Relaxed structures: Pm-3m YB6(110) on Aea2 Si2CN4(100)

4 cells of YB6(110) on 3 of Si2CN4(100), with [1-1-1] along [011]; the film is strained by +4.4% and +2.5% in the plane and −2.3% along its normal. The learned potential PET-MAD placed the film on the substrate, for up to three pairs of terminations. DFT then relaxed up to 6 Å on each side of the interface, with the rest of the substrate held and the rest of the film rigid, and the same atoms of each slab alone.

The interface (96 B, 21 C, 84 N, 42 Si and 16 Y atoms), relaxed in r2SCAN+rVV10:
259
Lattice="-2.4176 6.9684 0 -12.0878 -6.9684 0 0 0 43.2" pbc="T T F"
N -12.821 -4.288 6.97
N -7.986 -4.288 6.97
N -5.568 2.68 6.97
C -12.375 -0.365 7.426
C -7.54 -0.365 7.426
C -2.705 -0.365 7.426
N -12.619 0.836 7.395
N -7.784 0.836 7.395
N -2.949 0.836 7.395
Si -9.476 -4.636 7.464
N -12.24 -1.544 7.457
N -7.405 -1.544 7.457
Si -7.058 2.332 7.464
Si -2.223 2.332 7.464
N -4.987 5.425 7.457
Si -12.109 -3.179 7.986
Si -7.274 -3.179 7.986
Si -4.857 3.79 7.986
N -10.425 -3.472 8.262
N -8.007 3.497 8.262
N -3.172 3.497 8.262
N -12.825 -3.228 9.601
N -7.99 -3.228 9.601
N -5.573 3.741 9.601
Si -9.669 -2.867 9.72
Si -7.252 4.102 9.72
Si -2.417 4.102 9.72
N -9.941 -1.205 9.904
N -5.106 -1.205 9.904
N -2.688 5.763 9.904
C -9.887 -0.038 10.203
C -5.052 -0.038 10.203
C -0.217 -0.038 10.203
N -12.316 -5.837 10.489
N -9.898 1.131 10.489
N -5.063 1.131 10.489
Si -12.084 -4.181 10.829
Si -9.666 2.788 10.829
Si -4.831 2.788 10.829
N -10.416 -3.779 10.988
N -7.999 3.19 10.988
N -3.163 3.19 10.988
N -12.825 -3.801 12.339
N -7.989 -3.801 12.339
N -5.572 3.167 12.339
Si -9.665 -4.153 12.494
Si -7.247 2.816 12.494
Si -2.412 2.816 12.494
N -12.362 1.196 12.878
N -7.527 1.196 12.878
N -2.692 1.196 12.878
C -12.33 0 13.02
C -7.495 0 13.02
C -2.66 0 13.02
N -12.362 -1.196 13.161
N -7.527 -1.196 13.161
N -2.692 -1.196 13.161
Si -12.082 -2.816 13.545
Si -7.247 -2.816 13.545
Si -4.83 4.153 13.545
N -10.407 -3.167 13.7
N -5.572 -3.167 13.7
N -3.154 3.801 13.7
N -12.825 -3.167 15.063
N -7.989 -3.167 15.063
N -5.572 3.801 15.063
Si -9.665 -2.816 15.217
Si -7.247 4.153 15.217
Si -2.412 4.153 15.217
N -9.944 -1.196 15.602
N -5.109 -1.196 15.602
N -2.692 5.772 15.602
C -9.913 0 15.743
C -5.077 0 15.743
C -0.242 0 15.743
N -12.362 -5.772 15.884
N -9.944 1.196 15.884
N -5.109 1.196 15.884
Si -12.082 -4.153 16.269
Si -7.247 -4.153 16.269
Si -4.83 2.816 16.269
N -10.407 -3.801 16.423
N -7.989 3.167 16.423
N -3.154 3.167 16.423
N -12.825 -3.801 17.786
N -7.989 -3.801 17.786
N -5.572 3.167 17.786
Si -9.665 -4.153 17.941
Si -7.247 2.816 17.941
Si -2.412 2.816 17.941
N -12.362 1.196 18.325
N -7.527 1.196 18.325
N -2.692 1.196 18.325
C -12.33 0 18.466
C -7.495 0 18.466
C -2.66 0 18.466
N -12.362 -1.196 18.608
N -7.527 -1.196 18.608
N -2.692 -1.196 18.608
Si -12.082 -2.816 18.992
Si -7.247 -2.816 18.992
Si -4.83 4.153 18.992
N -10.407 -3.167 19.146
N -5.572 -3.167 19.146
N -3.154 3.801 19.146
N -12.819 -3.173 20.5
N -7.979 -3.145 20.535
N -5.58 3.75 20.509
Si -9.64 -2.726 20.633
Si -7.269 4.074 20.684
Si -2.407 4.141 20.659
N -9.847 -1.068 20.862
N -2.713 5.764 21.104
N -5.109 -1.289 21.164
C -5.101 -0.085 21.221
C -0.138 -0.004 21.181
C -9.986 0.076 21.195
N -12.118 -5.773 21.272
N -5.156 1.115 21.298
N -10.181 1.219 21.526
Si -11.996 -4.117 21.69
Si -4.821 2.734 21.68
Si -7.349 -4.131 21.82
N -3.129 3.022 21.758
N -10.384 -3.599 21.903
N -8.035 3.041 21.854
N -12.807 -3.774 23.179
Si -2.296 2.544 23.179
N -5.548 3.086 23.211
N -2.262 0.795 23.315
Si -7.227 2.747 23.348
N -8.076 -3.742 23.371
Si -9.809 -3.833 23.525
N -12.338 -0.842 23.462
C -12.535 0.326 23.668
C -2.306 -0.319 23.762
N -10.38 -5.458 23.913
C -7.355 -0.092 23.938
N -7.408 -1.288 24.005
N -7.398 1.129 23.957
Si -12.358 -2.411 24.288
N -4.793 5.555 24.328
N -3.083 3.24 24.453
Si -7.081 -2.922 24.577
N -7.871 3.612 24.616
Si -4.667 3.77 24.553
N -10.688 -2.856 24.679
B -13.587 -2.272 25.925
B -2.587 3.355 25.863
Y -11.464 -4.833 26.176
Y -9.751 -1.388 26.377
B -4.515 1.437 26.443
Y -7.3 2.208 26.392
B -7.731 -3.355 26.474
Y -3.016 -0.727 26.508
B -12.39 -0.021 26.51
B -5.41 0.14 26.464
B -11.488 1.272 26.469
B -4.596 3.163 26.602
B -13.942 -0.646 26.749
B -7.048 -1.975 26.764
B -3.014 1.997 26.848
B -9.152 -4.12 26.965
B -12.459 -1.557 27.049
B -6.894 -0.388 26.966
B -10.053 1.952 26.951
B -5.464 -1.388 27.093
B -0.548 0.071 27.937
B -5.429 3.716 27.981
B -10.144 -3.426 28.142
B -4.478 -2.26 28.137
B -2.021 1.253 28.063
B -11.579 -2.36 28.157
B -7.819 0.186 28.193
B -9.214 1.189 28.165
Y -2.25 4.176 28.326
B -12.574 -5.339 28.876
B -2.008 -0.365 28.919
B -11.61 -3.936 28.964
B -9.243 -0.394 29.039
B -6.825 3.11 28.981
B -5.397 5.192 28.991
Y -7.258 -3.157 29.081
B -10.145 -1.85 29.064
Y -11.925 0.539 29.089
Y -5.143 0.6 29.125
B -7.784 1.705 29.099
B -0.522 0.084 29.735
B -1.929 1.134 29.811
B -5.336 3.603 29.763
B -10.2 -3.423 29.872
B -11.619 -2.402 29.883
B -4.377 -2.351 29.872
B -7.805 0.132 29.913
B -9.234 1.133 29.922
B -14.07 -0.663 30.894
B -2.945 1.826 30.945
B -4.382 2.836 30.903
B -9.243 -4.15 30.96
B -12.644 -1.672 30.953
B -5.387 -1.67 30.97
B -6.828 -0.653 30.959
B -10.238 1.82 30.986
B -7.803 -3.601 31.83
B -6.849 -2.194 31.819
B -12.638 -0.117 31.83
B -5.386 -0.117 31.83
B -11.684 1.29 31.819
B -4.431 1.29 31.819
B -2.968 3.367 31.83
B -2.014 4.774 31.819
Y -12.039 -4.869 31.96
Y -9.622 -1.385 31.96
Y -7.204 2.099 31.96
Y -4.787 5.584 31.96
B -9.25 -4.142 32.688
B -12.657 -1.669 32.681
B -5.404 -1.669 32.681
B -14.085 -0.658 32.688
B -6.832 -0.658 32.688
B -10.239 1.815 32.681
B -2.986 1.815 32.681
B -4.414 2.826 32.688
B -10.253 -3.433 33.771
B -11.668 -2.426 33.756
B -4.415 -2.426 33.756
B -7.836 0.051 33.771
B -0.583 0.051 33.771
B -9.25 1.058 33.756
B -1.998 1.058 33.756
B -5.418 3.536 33.771
B -11.692 -3.969 34.622
B -10.235 -1.892 34.633
B -9.275 -0.485 34.622
B -2.022 -0.485 34.622
B -7.818 1.592 34.633
B -0.565 1.592 34.633
B -6.857 3 34.622
B -5.4 5.076 34.633
Y -7.345 -2.924 34.802
Y -12.18 0.56 34.802
Y -4.927 0.56 34.802
Y -2.51 4.044 34.802
B -11.662 -2.444 35.537
B -4.409 -2.444 35.537
B -9.244 1.04 35.537
B -1.992 1.04 35.537
B -10.269 -3.418 35.55
B -7.851 0.066 35.55
B -0.599 0.066 35.55
B -5.434 3.55 35.55
B -9.143 -4.242 36.322
B -12.786 -1.622 36.314
B -5.533 -1.622 36.314
B -13.979 -0.758 36.322
B -6.726 -0.758 36.322
B -10.368 1.862 36.314
B -3.116 1.862 36.314
B -4.308 2.726 36.322

The strained slab of Pm-3m YB6(110) alone (96 B and 16 Y atoms), relaxed in r2SCAN+rVV10:
112
Lattice="-2.4176 6.9684 0 -12.0878 -6.9684 0 0 0 23.04" pbc="T T F"
B -7.664 -3.608 6.53
B -6.796 -2.307 6.515
B -12.502 -0.122 6.531
B -5.246 -0.124 6.53
B -11.634 1.18 6.516
B -4.38 1.178 6.514
B -2.83 3.361 6.531
B -1.965 4.664 6.514
Y -12.29 -4.504 6.667
Y -9.877 -1.017 6.667
Y -2.615 -1.022 6.667
Y -7.454 2.465 6.667
B -12.535 -1.735 6.942
B -5.279 -1.737 6.942
B -10.117 1.748 6.942
B -2.863 1.748 6.942
B -9.205 -4.165 6.995
B -14.042 -0.681 6.994
B -6.787 -0.683 6.995
B -4.371 2.801 6.994
B -10.144 -3.451 8.207
B -11.619 -2.394 8.22
B -4.364 -2.395 8.22
B -7.726 0.032 8.207
B -0.474 0.032 8.208
B -9.2 1.089 8.219
B -1.948 1.09 8.22
B -5.308 3.516 8.208
B -12.579 -5.366 9.123
B -11.62 -3.947 9.131
Y -7.387 -2.742 9.123
B -10.162 -1.881 9.123
B -9.202 -0.462 9.13
B -1.949 -0.463 9.131
Y -12.221 0.742 9.125
Y -4.966 0.742 9.124
B -7.744 1.602 9.123
B -6.784 3.021 9.131
Y -2.549 4.226 9.125
B -5.326 5.086 9.123
B -10.179 -3.418 9.97
B -11.621 -2.391 9.964
B -4.368 -2.391 9.964
B -7.761 0.066 9.969
B -0.508 0.067 9.97
B -9.203 1.094 9.964
B -1.95 1.093 9.965
B -5.343 3.55 9.97
B -9.197 -4.132 11.066
B -12.602 -1.664 11.06
B -5.349 -1.664 11.06
B -14.032 -0.648 11.066
B -6.779 -0.648 11.066
B -10.185 1.82 11.06
B -2.932 1.82 11.06
B -4.361 2.836 11.066
B -7.753 -3.602 11.941
B -6.799 -2.195 11.93
B -12.588 -0.117 11.941
B -5.335 -0.117 11.941
B -11.634 1.289 11.93
B -4.381 1.289 11.93
B -2.918 3.367 11.941
B -1.964 4.774 11.93
Y -11.989 -4.869 12.071
Y -9.571 -1.385 12.071
Y -7.154 2.099 12.071
Y -4.736 5.583 12.071
B -9.199 -4.143 12.799
B -12.606 -1.669 12.792
B -5.354 -1.669 12.792
B -14.034 -0.659 12.799
B -6.782 -0.659 12.799
B -10.189 1.815 12.792
B -2.936 1.815 12.792
B -4.364 2.826 12.799
B -10.203 -3.433 13.882
B -11.617 -2.427 13.867
B -4.365 -2.426 13.867
B -7.786 0.051 13.882
B -0.533 0.051 13.882
B -9.2 1.058 13.867
B -1.947 1.058 13.867
B -5.368 3.535 13.882
B -12.603 -5.377 14.745
B -11.642 -3.969 14.733
B -10.185 -1.893 14.745
B -9.224 -0.485 14.733
B -1.972 -0.485 14.733
B -7.768 1.591 14.745
B -6.807 2.999 14.733
B -5.35 5.076 14.745
Y -7.295 -2.925 14.913
Y -12.13 0.56 14.913
Y -4.877 0.56 14.913
Y -2.459 4.044 14.913
B -11.612 -2.445 15.648
B -4.359 -2.445 15.648
B -9.194 1.039 15.648
B -1.941 1.039 15.648
B -10.219 -3.419 15.661
B -7.801 0.065 15.661
B -0.548 0.065 15.661
B -5.383 3.55 15.661
B -9.093 -4.242 16.433
B -12.736 -1.623 16.425
B -5.483 -1.623 16.425
B -13.928 -0.758 16.433
B -6.676 -0.758 16.433
B -10.318 1.862 16.425
B -3.065 1.862 16.425
B -4.258 2.726 16.433

The interface (96 B, 21 C, 84 N, 42 Si and 16 Y atoms), relaxed in r2SCAN+rVV10:
259
Lattice="-2.4176 6.9684 0 -12.0878 -6.9684 0 0 0 43.2" pbc="T T F"
N -12.821 -4.288 7.087
N -7.986 -4.288 7.087
N -5.568 2.68 7.087
C -12.375 -0.365 7.543
C -7.54 -0.365 7.543
C -2.705 -0.365 7.543
N -12.619 0.836 7.512
N -7.784 0.836 7.512
N -2.949 0.836 7.512
Si -9.476 -4.636 7.581
N -12.24 -1.544 7.574
N -7.405 -1.544 7.574
Si -7.058 2.332 7.581
Si -2.223 2.332 7.581
N -4.987 5.425 7.574
Si -12.109 -3.179 8.103
Si -7.274 -3.179 8.103
Si -4.857 3.79 8.103
N -10.425 -3.472 8.379
N -8.007 3.497 8.379
N -3.172 3.497 8.379
N -12.825 -3.228 9.719
N -7.99 -3.228 9.719
N -5.573 3.741 9.719
Si -9.669 -2.867 9.838
Si -7.252 4.102 9.838
Si -2.417 4.102 9.838
N -9.941 -1.205 10.021
N -5.106 -1.205 10.021
N -2.688 5.763 10.021
C -9.887 -0.038 10.32
C -5.052 -0.038 10.32
C -0.217 -0.038 10.32
N -12.316 -5.837 10.606
N -9.898 1.131 10.606
N -5.063 1.131 10.606
Si -12.084 -4.181 10.946
Si -9.666 2.788 10.946
Si -4.831 2.788 10.946
N -10.416 -3.779 11.105
N -7.999 3.19 11.105
N -3.163 3.19 11.105
N -12.825 -3.801 12.456
N -7.989 -3.801 12.456
N -5.572 3.167 12.456
Si -9.665 -4.153 12.611
Si -7.247 2.816 12.611
Si -2.412 2.816 12.611
N -12.362 1.196 12.995
N -7.527 1.196 12.995
N -2.692 1.196 12.995
C -12.33 0 13.137
C -7.495 0 13.137
C -2.66 0 13.137
N -12.362 -1.196 13.278
N -7.527 -1.196 13.278
N -2.692 -1.196 13.278
Si -12.082 -2.816 13.662
Si -7.247 -2.816 13.662
Si -4.83 4.153 13.662
N -10.407 -3.167 13.817
N -5.572 -3.167 13.817
N -3.154 3.801 13.817
N -12.825 -3.167 15.18
N -7.989 -3.167 15.18
N -5.572 3.801 15.18
Si -9.665 -2.816 15.334
Si -7.247 4.153 15.334
Si -2.412 4.153 15.334
N -9.944 -1.196 15.719
N -5.109 -1.196 15.719
N -2.692 5.772 15.719
C -9.913 0 15.86
C -5.077 0 15.86
C -0.242 0 15.86
N -12.362 -5.772 16.001
N -9.944 1.196 16.001
N -5.109 1.196 16.001
Si -12.082 -4.153 16.386
Si -7.247 -4.153 16.386
Si -4.83 2.816 16.386
N -10.407 -3.801 16.54
N -7.989 3.167 16.54
N -3.154 3.167 16.54
N -12.825 -3.801 17.903
N -7.989 -3.801 17.903
N -5.572 3.167 17.903
Si -9.665 -4.153 18.058
Si -7.247 2.816 18.058
Si -2.412 2.816 18.058
N -12.362 1.196 18.442
N -7.527 1.196 18.442
N -2.692 1.196 18.442
C -12.33 0 18.583
C -7.495 0 18.583
C -2.66 0 18.583
N -12.362 -1.196 18.724
N -7.527 -1.196 18.724
N -2.692 -1.196 18.724
Si -12.082 -2.816 19.109
Si -7.247 -2.816 19.109
Si -4.83 4.153 19.109
N -10.407 -3.167 19.264
N -5.572 -3.167 19.264
N -3.154 3.801 19.264
N -12.828 -3.17 20.63
N -8.003 -3.248 20.6
N -5.577 3.815 20.623
Si -2.399 4.257 20.747
Si -9.681 -2.946 20.825
Si -4.831 -2.769 20.773
N -2.586 5.929 20.977
N -5.028 -1.103 21.085
N -9.735 1.068 21.208
N -9.966 -1.337 21.32
C -9.823 -0.136 21.263
C -4.946 0.075 21.334
C -0.335 0.083 21.376
N -4.888 1.257 21.589
Si -9.621 2.695 21.731
N -0.554 1.204 21.783
Si -12.17 -4.127 21.916
Si -4.809 2.926 21.882
N -7.991 3.18 21.939
N -10.429 -4.068 21.951
N -3.172 3.422 22.037
N -8.019 -4.073 23.236
Si -9.558 -4.797 23.302
N -12.857 -3.471 23.382
N -11.734 0.396 23.356
Si -7.297 2.698 23.445
N -5.679 3.381 23.357
N -7.202 1.001 23.515
N -7.009 -1.409 23.57
C -7.124 -0.206 23.57
Si -2.467 3.361 23.612
C -11.457 -0.586 23.965
C -2.95 0.548 24.123
N -2.862 1.729 24.123
N -3.111 -0.675 24.291
Si -7.406 -2.885 24.424
Si -5.05 4.607 24.372
N -3.347 4.517 24.52
N -11.079 -1.604 24.619
N -10.485 -4.505 24.65
Si -11.749 -3.315 24.73
N -8.231 3.302 24.738
B -10.963 -5.171 25.924
B -8.662 -2.15 25.924
B -10.087 -1.342 25.92
B -3.692 4.997 25.921
B -2.729 -1.049 25.98
B -7.682 2.693 25.978
B -12.272 -4.24 26.345
B -6.499 1.657 26.283
B -12.441 0.745 26.947
B -11.021 -0.358 27.047
B -7.652 -2.702 27.135
B -3.837 -0.263 27.053
B -5.315 0.789 27.062
B -8.607 3.269 27.246
B -1.435 3.279 27.212
B -2.882 4.264 27.175
Y -8.242 -0.05 27.613
Y -0.683 0.738 27.715
B -12.548 -0.75 27.922
B -11.018 1.271 27.885
B -7.644 -4.27 27.973
Y -10.359 -3.199 28.015
B -6.252 -2.158 28.028
B -13.563 -2.138 28.025
B -5.289 -0.761 27.98
B -3.807 1.279 27.959
B -2.877 2.714 27.999
Y -5.967 3.87 28.044
B -11.081 -0.258 28.798
B -3.849 -0.242 28.835
B -12.475 0.803 28.765
B -5.265 0.787 28.822
B -7.69 -2.731 28.909
B -8.687 3.277 28.948
B -1.479 3.303 28.945
B -2.908 4.254 28.901
B -11.062 -5.437 29.912
B -10.118 -0.963 29.94
B -6.251 1.507 29.94
B -12.522 -4.427 29.96
B -8.686 -1.979 29.964
B -2.872 -0.962 29.951
B -7.675 2.526 29.97
B -3.887 4.987 29.962
B -11.073 -3.914 30.824
B -10.129 -2.503 30.821
Y -13.086 -1.558 30.847
B -8.668 -0.426 30.812
B -1.416 -0.437 30.804
B -7.694 0.972 30.801
B -0.437 0.97 30.788
Y -10.54 2.021 30.82
Y -3.426 2.057 30.83
B -6.24 3.049 30.836
B -5.303 4.464 30.838
Y -5.877 -1.441 30.881
B -11.092 -5.473 31.696
B -12.516 -4.455 31.689
B -8.674 -1.988 31.696
B -10.099 -0.971 31.689
B -2.846 -0.971 31.689
B -6.257 1.496 31.696
B -7.681 2.513 31.689
B -3.839 4.98 31.696
B -7.7 -2.726 32.785
B -11.091 -0.262 32.781
B -3.838 -0.262 32.781
B -12.535 0.758 32.785
B -5.282 0.758 32.785
B -8.674 3.222 32.781
B -1.421 3.222 32.781
B -2.864 4.242 32.785
Y -10.821 -2.984 33.546
Y -8.403 0.501 33.546
Y -1.15 0.501 33.546
Y -5.986 3.985 33.546
B -7.718 -4.277 33.602
B -13.508 -2.203 33.614
B -6.255 -2.203 33.614
B -12.553 -0.793 33.602
B -5.3 -0.793 33.602
B -11.091 1.281 33.614
B -3.838 1.281 33.614
B -2.883 2.691 33.602
B -7.685 -2.75 34.529
B -11.086 -0.289 34.549
B -3.833 -0.289 34.549
B -12.52 0.734 34.529
B -5.267 0.734 34.529
B -8.668 3.195 34.549
B -1.416 3.195 34.549
B -2.85 4.218 34.529
B -12.528 -4.532 35.682
B -10.11 -1.048 35.682
B -2.857 -1.048 35.682
B -7.692 2.436 35.682
B -11.045 -5.571 35.769
B -8.627 -2.087 35.769
B -6.21 1.397 35.769
B -3.792 4.881 35.769
Y -8.482 -4.765 36.019
Y -13.317 -1.281 36.019
Y -6.065 -1.281 36.019
Y -3.647 2.203 36.019
B -11.032 -3.936 36.151
B -10.165 -2.65 36.159
B -8.615 -0.452 36.151
B -1.362 -0.452 36.151
B -7.747 0.835 36.159
B -0.495 0.835 36.159
B -6.197 3.032 36.151
B -5.33 4.319 36.159

The strained slab of Pm-3m YB6(110) alone (96 B and 16 Y atoms), relaxed in r2SCAN+rVV10:
112
Lattice="-2.4176 6.9684 0 -12.0878 -6.9684 0 0 0 23.04" pbc="T T F"
B -12.435 -4.557 6.545
B -10.018 -1.072 6.545
B -2.765 -1.072 6.545
B -7.6 2.412 6.545
B -11.22 -5.425 6.554
B -8.803 -1.94 6.554
B -6.385 1.543 6.554
B -3.968 5.028 6.554
B -7.709 -2.769 7.366
B -11.139 -0.284 7.36
B -3.886 -0.284 7.36
B -12.543 0.715 7.367
B -5.291 0.715 7.367
B -8.721 3.2 7.359
B -1.468 3.2 7.359
B -2.873 4.2 7.366
Y -10.635 -3.208 8.073
Y -8.217 0.277 8.073
Y -0.967 0.278 8.073
Y -5.801 3.761 8.073
B -7.735 -4.312 8.272
B -13.533 -2.239 8.275
B -6.28 -2.239 8.275
B -12.571 -0.83 8.271
B -5.319 -0.83 8.271
B -11.114 1.248 8.275
B -3.861 1.248 8.275
B -2.899 2.656 8.272
B -7.723 -2.772 9.133
B -11.121 -0.304 9.128
B -3.869 -0.304 9.128
B -12.558 0.712 9.132
B -5.305 0.712 9.132
B -8.703 3.18 9.129
B -1.451 3.18 9.129
B -2.888 4.197 9.133
B -11.125 -5.531 10.235
B -12.553 -4.517 10.229
B -8.708 -2.046 10.236
B -10.136 -1.032 10.229
B -2.883 -1.032 10.229
B -6.29 1.437 10.235
B -7.718 2.452 10.229
B -3.873 4.922 10.236
B -11.111 -3.984 11.099
B -10.153 -2.575 11.095
Y -13.109 -1.562 11.067
Y -5.855 -1.562 11.067
B -8.694 -0.5 11.099
B -1.441 -0.5 11.099
B -7.736 0.909 11.095
B -0.483 0.909 11.095
Y -10.688 1.922 11.067
Y -3.439 1.923 11.067
B -6.276 2.984 11.099
B -5.318 4.393 11.095
B -11.125 -5.537 11.975
B -12.549 -4.52 11.968
B -8.707 -2.053 11.975
B -10.132 -1.035 11.968
B -2.879 -1.035 11.968
B -6.29 1.431 11.975
B -7.714 2.449 11.968
B -3.872 4.915 11.975
B -7.732 -2.791 13.064
B -11.124 -0.327 13.06
B -3.871 -0.327 13.06
B -12.567 0.694 13.064
B -5.315 0.694 13.064
B -8.706 3.157 13.06
B -1.454 3.157 13.06
B -2.897 4.178 13.064
Y -10.854 -3.048 13.825
Y -8.436 0.436 13.825
Y -1.183 0.436 13.825
Y -6.018 3.92 13.825
B -7.75 -4.342 13.881
B -13.541 -2.268 13.893
B -6.288 -2.268 13.893
B -12.586 -0.858 13.881
B -5.333 -0.858 13.881
B -11.123 1.216 13.893
B -3.871 1.216 13.893
B -2.915 2.626 13.881
B -7.717 -2.815 14.808
B -11.119 -0.354 14.828
B -3.866 -0.354 14.828
B -12.553 0.669 14.808
B -5.3 0.669 14.808
B -8.701 3.131 14.828
B -1.449 3.131 14.828
B -2.882 4.154 14.808
B -11.078 -5.636 16.048
B -12.56 -4.597 15.961
B -8.66 -2.151 16.048
B -10.143 -1.113 15.961
B -2.89 -1.113 15.961
B -6.243 1.333 16.048
B -7.725 2.372 15.961
B -3.825 4.817 16.048
Y -8.515 -4.83 16.298
Y -13.35 -1.346 16.298
Y -6.098 -1.346 16.298
Y -3.68 2.138 16.298
B -11.065 -4.001 16.429
B -10.197 -2.714 16.438
B -8.647 -0.517 16.429
B -1.395 -0.517 16.429
B -7.78 0.77 16.438
B -0.527 0.77 16.438
B -6.23 2.968 16.429
B -5.362 4.254 16.438
